Relaxed point defects in NaI5Sr8N4 (P-3m1)

Each is one defect in a periodic cell, named by the atoms that it adds and removes. Nearby atoms may have rearranged, and its site needn't be the most stable one. Unless it was free, the lattice is the bulk crystal's, which may come from another functional.

Te in place of one I atom (I44N36Na9Sr72Te, charge -1), relaxed in r2SCAN+rVV10:
162
Lattice="12.0673 0 0 6.0337 10.4506 0 0 0 34.7171" pbc="T T T"
Na 0.001 0.001 0
Na 4.022 0 0
Na 8.046 0 0
Na 2.012 3.484 0
Na 6.034 3.484 -0.001
Na 10.056 3.483 0.001
Na 4.023 6.968 0.001
Na 8.045 6.968 0
Na 12.069 6.968 0
I 4.024 2.322 2.017
I 8.043 2.32 2.016
I 12.068 2.323 2.014
I 6.034 5.806 2.016
I 10.058 5.806 2.012
I 14.078 5.804 2.016
I 8.045 9.289 2.016
I 12.067 9.29 2.016
I 16.092 9.291 2.015
Sr 2.007 1.162 4.565
Sr 6.034 1.161 4.565
Sr 10.059 1.163 4.564
Sr 4.022 4.646 4.564
Sr 8.047 4.647 4.564
Sr 12.066 4.644 4.565
Sr 6.034 8.131 4.563
Sr 10.054 8.128 4.567
Sr 14.079 8.13 4.565
N 4.019 0.001 5.859
N 8.044 0.001 5.86
N 2.01 3.483 5.86
N 6.032 3.484 5.858
N 10.053 3.482 5.863
N 4.023 6.968 5.86
N 8.04 6.967 5.861
N 12.066 6.966 5.861
N 18.098 10.449 5.864
Sr 4.023 2.324 7.187
Sr 8.04 2.324 7.188
Sr 12.067 2.323 7.185
Sr 6.031 5.803 7.188
Sr 10.053 5.807 7.186
Sr 14.079 5.806 7.186
Sr 8.045 9.289 7.186
Sr 12.066 9.291 7.185
Sr 16.085 9.288 7.187
I 2.011 1.164 9.695
I 6.032 1.165 9.699
I 10.061 1.167 9.696
I 4.027 4.649 9.696
I 8.046 4.65 9.699
I 12.06 4.641 9.688
I 6.032 8.134 9.695
I 10.055 8.132 9.693
I 14.085 8.132 9.696
Sr 0.005 0.006 12.249
Sr 6.036 3.489 12.232
Sr 12.066 6.97 12.237
Sr 4.012 0.015 12.26
Sr 8.057 0.015 12.261
Sr 2.012 3.471 12.259
Sr 10.06 3.473 12.253
Sr 4.042 6.977 12.258
Sr 8.033 6.979 12.254
N 4.039 2.335 13.531
N 8.035 2.34 13.521
N 12.062 2.332 13.523
N 6.038 5.789 13.524
N 10.059 5.816 13.535
N 14.073 5.812 13.532
N 8.05 9.291 13.518
N 12.07 9.283 13.537
N 16.087 9.287 13.518
Sr 6.04 1.168 14.842
Sr 4.026 4.65 14.844
Sr 8.044 4.648 14.85
Sr 12.069 4.643 14.848
Sr 1.971 1.137 14.914
Sr 10.095 1.139 14.917
Sr 10.05 8.133 14.852
Sr 14.09 8.136 14.851
Sr 6.032 8.179 14.915
Te 0.007 0 17.35
I 4.057 0.011 17.358
I 8.014 0.004 17.36
I 6.036 3.481 17.357
I 10.055 3.506 17.357
I 14.091 3.51 17.355
I 4.016 6.952 17.359
I 8.055 6.959 17.358
I 12.073 6.97 17.35
Sr 12.073 2.277 19.801
Sr 8.001 9.319 19.801
Sr 16.141 9.32 19.802
Sr 4.023 2.327 19.867
Sr 8.047 2.327 19.864
Sr 6.039 5.811 19.863
Sr 10.064 5.811 19.866
Sr 14.073 5.807 19.872
Sr 12.071 9.29 19.872
N 2.023 1.169 21.198
N 6.036 1.172 21.184
N 10.051 1.174 21.195
N 8.047 4.646 21.184
N 4.03 4.651 21.183
N 12.068 4.666 21.196
N 6.038 8.117 21.197
N 10.073 8.12 21.189
N 14.067 8.125 21.186
Sr 12.066 0.003 22.46
Sr 6.037 3.489 22.476
Sr 10.071 3.48 22.465
Sr 14.067 3.481 22.459
Sr 8.052 6.986 22.463
Sr 12.069 6.973 22.484
Sr 16.088 6.988 22.463
Sr 10.046 10.441 22.459
Sr 14.096 10.441 22.459
I 4.016 2.325 25.023
I 8.056 2.326 25.022
I 12.069 2.327 25.02
I 6.038 5.809 25.022
I 10.06 5.802 25.021
I 14.078 5.803 25.022
I 8.046 9.294 25.021
I 12.069 9.292 25.023
I 16.093 9.297 25.023
Sr 2.016 1.164 27.531
Sr 6.038 1.164 27.528
Sr 10.056 1.164 27.531
Sr 4.026 4.649 27.528
Sr 8.047 4.648 27.529
Sr 12.071 4.65 27.528
Sr 6.035 8.128 27.53
Sr 10.061 8.13 27.528
Sr 14.08 8.13 27.527
N 0.003 0.002 28.852
N 4.027 0.001 28.854
N 8.047 0.001 28.856
N 2.014 3.487 28.853
N 6.036 3.486 28.856
N 10.06 3.487 28.853
N 4.023 6.97 28.856
N 8.049 6.971 28.855
N 12.071 6.971 28.855
Sr 8.047 2.323 30.15
Sr 12.069 2.323 30.15
Sr 6.035 5.808 30.15
Sr 4.021 2.322 30.151
Sr 10.058 5.806 30.15
Sr 14.078 5.806 30.152
Sr 8.045 9.292 30.152
Sr 12.068 9.29 30.154
Sr 16.092 9.291 30.152
I 2.01 1.162 32.701
I 6.034 1.161 32.701
I 10.056 1.162 32.701
I 4.021 4.646 32.7
I 8.047 4.646 32.701
I 12.067 4.646 32.701
I 6.033 8.13 32.701
I 10.058 8.129 32.701
I 14.078 8.13 32.701

Te in place of one I atom (I44N36Na9Sr72Te, charge +1, atomic moments summing to 1.4 μB), relaxed in r2SCAN+rVV10:
162
Lattice="12.0673 0 0 6.0337 10.4506 0 0 0 34.7171" pbc="T T T"
Na -0.001 -0.001 0.002
Na 4.021 -0.001 0.002
Na 2.01 3.483 0.003
Na 6.032 3.483 0.002
Na 10.055 3.483 0.003
Na 4.022 6.967 0.002
Na 8.044 6.967 0.002
Na 12.068 6.967 0.003
Na 14.078 10.449 0.002
I 4.024 2.323 2.028
I 8.043 2.322 2.028
I 12.067 2.322 2.028
I 6.033 5.805 2.028
I 10.057 5.806 2.028
I 14.08 5.806 2.028
I 8.045 9.29 2.029
I 12.068 9.29 2.027
I 16.089 9.289 2.028
Sr 2.01 1.162 4.56
Sr 6.034 1.162 4.558
Sr 10.057 1.163 4.562
Sr 4.023 4.646 4.561
Sr 8.045 4.646 4.561
Sr 12.067 4.646 4.558
Sr 6.033 8.13 4.558
Sr 10.057 8.13 4.562
Sr 14.078 8.13 4.56
N 4.021 0.003 5.87
N 8.043 0.001 5.871
N 6.033 3.482 5.871
N 10.056 3.485 5.871
N 14.076 3.484 5.869
N 8.042 6.968 5.87
N 12.068 6.965 5.871
N 16.089 6.968 5.871
N 6.033 10.449 5.872
Sr 4.021 2.326 7.175
Sr 8.047 2.324 7.175
Sr 12.067 2.323 7.174
Sr 6.033 5.805 7.174
Sr 10.056 5.81 7.175
Sr 14.08 5.806 7.175
Sr 8.048 9.289 7.174
Sr 12.065 9.288 7.174
Sr 16.088 9.291 7.174
I 2.014 1.168 9.707
I 6.032 1.157 9.7
I 10.058 1.163 9.705
I 4.018 4.649 9.707
I 12.071 4.643 9.708
I 8.055 4.653 9.7
I 6.034 8.134 9.703
I 10.055 8.137 9.711
I 14.083 8.137 9.705
Sr 0.004 0.006 12.24
Sr 4.022 0.013 12.244
Sr 8.052 0.013 12.239
Sr 2.014 3.48 12.243
Sr 6.043 3.493 12.215
Sr 10.054 3.478 12.239
Sr 4.04 6.974 12.238
Sr 8.031 6.97 12.239
Sr 12.066 6.968 12.232
N 4.031 2.331 13.543
N 8.036 2.33 13.533
N 12.069 2.336 13.526
N 6.032 5.795 13.535
N 10.057 5.812 13.539
N 14.08 5.807 13.539
N 8.057 9.29 13.522
N 12.067 9.29 13.543
N 16.084 9.288 13.526
Sr 6.039 1.166 14.845
Sr 4.027 4.65 14.849
Sr 1.957 1.13 14.919
Sr 10.102 1.138 14.918
Sr 8.042 4.646 14.851
Sr 12.064 4.648 14.856
Sr 10.053 8.127 14.858
Sr 14.083 8.131 14.853
Sr 6.037 8.184 14.916
I 4.063 0.005 17.355
I 8.007 0.002 17.359
I 2.035 3.515 17.354
I 6.024 3.478 17.354
I 10.047 3.506 17.358
I 4.007 6.94 17.36
I 8.057 6.955 17.36
I 12.07 6.967 17.361
Te 6.034 10.448 17.361
Sr 12.07 2.28 19.802
Sr 8.005 9.318 19.801
Sr 16.145 9.324 19.799
Sr 4.019 2.323 19.863
Sr 8.049 2.327 19.859
Sr 6.04 5.809 19.859
Sr 10.061 5.809 19.865
Sr 14.077 5.801 19.866
Sr 12.063 9.297 19.869
N 2.02 1.168 21.19
N 6.034 1.17 21.181
N 10.05 1.169 21.193
N 4.025 4.647 21.177
N 8.047 4.645 21.178
N 12.071 4.665 21.187
N 6.036 8.121 21.193
N 10.071 8.124 21.182
N 14.069 8.125 21.174
Sr 0.002 0.003 22.479
Sr 6.038 3.493 22.489
Sr 10.073 3.487 22.48
Sr 14.064 3.481 22.479
Sr 8.056 6.979 22.478
Sr 12.059 6.965 22.507
Sr 16.089 6.975 22.475
Sr 10.046 10.441 22.478
Sr 14.084 10.446 22.475
I 4.023 2.327 25.006
I 8.052 2.329 25.004
I 12.071 2.327 25.01
I 6.036 5.804 25.008
I 10.053 5.804 25.013
I 14.08 5.802 25.006
I 8.046 9.297 25.01
I 12.075 9.293 25.01
I 16.092 9.298 25.005
Sr 2.013 1.163 27.539
Sr 6.039 1.167 27.536
Sr 10.055 1.164 27.537
Sr 4.025 4.649 27.536
Sr 8.046 4.646 27.538
Sr 12.069 4.65 27.536
Sr 6.035 8.131 27.537
Sr 10.057 8.13 27.537
Sr 14.081 8.13 27.536
N 4.028 0.004 28.843
N 8.048 0.002 28.844
N 12.068 0.004 28.843
N 2.015 3.488 28.841
N 6.036 3.489 28.844
N 10.061 3.487 28.843
N 4.026 6.971 28.845
N 8.047 6.97 28.844
N 12.071 6.972 28.842
Sr 4.025 2.326 30.157
Sr 8.048 2.326 30.155
Sr 12.072 2.326 30.156
Sr 6.036 5.809 30.158
Sr 10.061 5.809 30.155
Sr 14.082 5.809 30.155
Sr 8.048 9.294 30.155
Sr 12.071 9.292 30.158
Sr 16.093 9.292 30.158
I 2.014 1.165 32.689
I 6.036 1.164 32.69
I 10.057 1.164 32.689
I 4.024 4.648 32.69
I 8.046 4.647 32.69
I 12.07 4.649 32.69
I 6.033 8.13 32.689
I 10.061 8.129 32.689
I 14.083 8.129 32.689
